Relaxed crystal structures

LiBiO2 (Ibam), relaxed in r2SCAN:
{"group": "Ibam", "cell": {"a": 17.536, "b": 5.128, "c": 5.637}, "sites": [["Li", "4a", 0, 0, 0.25], ["Li", "4b", 0.5, 0, 0.25], ["Bi", "8j", 0.1622, 0.2767, 0], ["O", "8j", 0.0443, 0.2488, 0], ["O", "8f", 0.1913, 0, 0.25]]}

LiBiO2 (C2/c), relaxed in r2SCAN:
{"group": "I2/a", "cell": {"a": 4.909, "b": 5.24, "c": 18.474, "beta": 88.45}, "sites": [["Li", "4e", 0.25, 0.0012, 0], ["Li", "4e", 0.25, 0.5001, 0], ["Bi", "8f", -0.0112, 0.2417, 0.1567], ["O", "8f", -0.0056, 0.2524, 0.0462], ["O", "8f", 0.4162, 0.155, 0.1637]]}

Li10Mn2O7 (I-4m2), relaxed in r2SCAN:
{"group": "I-4m2", "cell": {"a": 3.228, "c": 32.761}, "sites": [["Mn", "4f", 0, 0.5, 0.037], ["Li", "4f", 0, 0.5, 0.1138], ["Li", "4f", 0, 0.5, 0.1814], ["Li", "2c", 0, 0.5, 0.25], ["Li", "4f", 0, 0.5, 0.894], ["Li", "4f", 0, 0.5, 0.8211], ["Li", "2d", 0, 0.5, 0.75], ["O", "2a", 0, 0, 0], ["O", "4e", 0, 0, 0.1452], ["O", "4e", 0, 0, 0.2849], ["O", "4e", 0, 0, 0.4231]]}
